Relaxed crystal structures

CsC2O2 (C2/m), relaxed in r2SCAN+rVV10:
{"group": "C2/m", "cell": {"a": 10.763, "b": 7.013, "c": 4.734, "beta": 96.55}, "sites": [["Cs", "4i", 0.1565, 0, 0.3123], ["C", "8j", 0.0475, 0.3947, 0.8988], ["O", "8j", 0.1039, 0.2666, 0.781]]}

BaC4O4 (C2/m), relaxed in r2SCAN+rVV10:
{"group": "C2/m", "cell": {"a": 6.243, "b": 6.959, "c": 8.029, "beta": 133.31}, "sites": [["Ba", "2a", 0, 0, 0], ["C", "8j", 0.964, 0.1051, 0.392], ["O", "8j", 0.9177, 0.225, 0.2536]]}

PbC4O4 (C2/m), relaxed in r2SCAN+rVV10:
{"group": "C2/m", "cell": {"a": 6.166, "b": 6.577, "c": 7.845, "beta": 133.07}, "sites": [["Pb", "2a", 0, 0, 0], ["C", "8j", 0.9675, 0.1106, 0.3914], ["O", "8j", 0.9263, 0.2335, 0.2492]]}

La2O2(C4O4) (C2/m), relaxed in r2SCAN+rVV10:
{"group": "C2/m", "cell": {"a": 5.837, "b": 5.964, "c": 9.231, "beta": 98.42}, "sites": [["La", "4i", 0.2801, 0, 0.1326], ["O", "4g", 0, 0.2518, 0], ["C", "8j", 0.0196, 0.1219, 0.4234], ["O", "8j", 0.0472, 0.2535, 0.3217]]}

Ac2O2(C4O4) (C2/m), relaxed in r2SCAN+rVV10:
{"group": "C2/m", "cell": {"a": 6.028, "b": 6.15, "c": 9.374, "beta": 99.72}, "sites": [["Ac", "4i", 0.2854, 0, 0.1376], ["O", "4g", 0, 0.2517, 0], ["C", "8j", 0.0245, 0.1184, 0.4262], ["O", "8j", 0.0572, 0.2495, 0.3294]]}

Bi2O2(C4O4) (C2/m), relaxed in r2SCAN+rVV10:
{"group": "C2/m", "cell": {"a": 5.743, "b": 5.858, "c": 9.143, "beta": 96.35}, "sites": [["Bi", "4i", 0.2614, 0, 0.1307], ["O", "4g", 0, 0.2407, 0], ["C", "8j", 0.0267, 0.1237, 0.4235], ["O", "8j", 0.0654, 0.2536, 0.3202]]}

La2O2(C4O4) (C2/m), relaxed in r2SCAN:
{"group": "C2/m", "cell": {"a": 5.871, "b": 5.986, "c": 9.276, "beta": 98.08}, "sites": [["La", "4i", 0.2787, 0, 0.1317], ["O", "4g", 0, 0.252, 0], ["C", "8j", 0.0166, 0.1215, 0.4231], ["O", "8j", 0.0406, 0.2523, 0.3211]]}

TlC2O2 (C2/m), relaxed in r2SCAN+rVV10:
{"group": "C2/m", "cell": {"a": 10.667, "b": 7.333, "c": 3.894, "beta": 92.8}, "sites": [["Tl", "4i", 0.155, 0, 0.2922], ["C", "8j", 0.0578, 0.4001, 0.9049], ["O", "8j", 0.1314, 0.2849, 0.789]]}

ScC2O3 (C2/m), relaxed in r2SCAN+rVV10:
{"group": "C2/m", "cell": {"a": 11.504, "b": 3.295, "c": 7.829, "beta": 108.47}, "sites": [["Sc", "4i", 0.1968, 0, 0.1194], ["O", "4i", 0.3458, 0, 1.029], ["O", "4i", 0.0632, 0, 0.2516], ["O", "4i", 0.7975, 0, 0.3276], ["C", "4i", 0.0278, 0, 0.3853], ["C", "4i", 0.9093, 0, 0.4198]]}

La2O2(C4O4) (C2/m), relaxed in r2SCAN+rVV10:
{"group": "C2/m", "cell": {"a": 13.272, "b": 3.971, "c": 7.143, "beta": 111.65}, "sites": [["La", "4i", 0.1872, 0, 0.1401], ["O", "4i", 0.3265, 0, 0.0219], ["O", "4i", 0.995, 0, 0.1778], ["O", "4i", 0.8155, 0, 0.4157], ["C", "4i", 0.9937, 0, 0.3512], ["C", "4i", 0.9162, 0, 0.4545]]}

In2O2(C4O4) (C2/m), relaxed in r2SCAN+rVV10:
{"group": "C2/m", "cell": {"a": 11.5, "b": 3.481, "c": 7.637, "beta": 108.76}, "sites": [["In", "4i", 0.1886, 0, 0.1138], ["O", "4i", 0.353, 0, 0.0412], ["O", "4i", 0.0449, 0, 0.2299], ["O", "4i", 0.7927, 0, 0.3423], ["C", "4i", 0.0209, 0, 0.3775], ["C", "4i", 0.9067, 0, 0.4259]]}

ZnC4O4 (I-4), relaxed in r2SCAN+rVV10:
{"group": "I-4", "cell": {"a": 7.408, "c": 3.606}, "sites": [["Zn", "2c", 0, 0.5, 0.25], ["C", "8g", 0.133, 0.0438, -0.0012], ["O", "8g", 0.292, 0.1009, -0.0005]]}
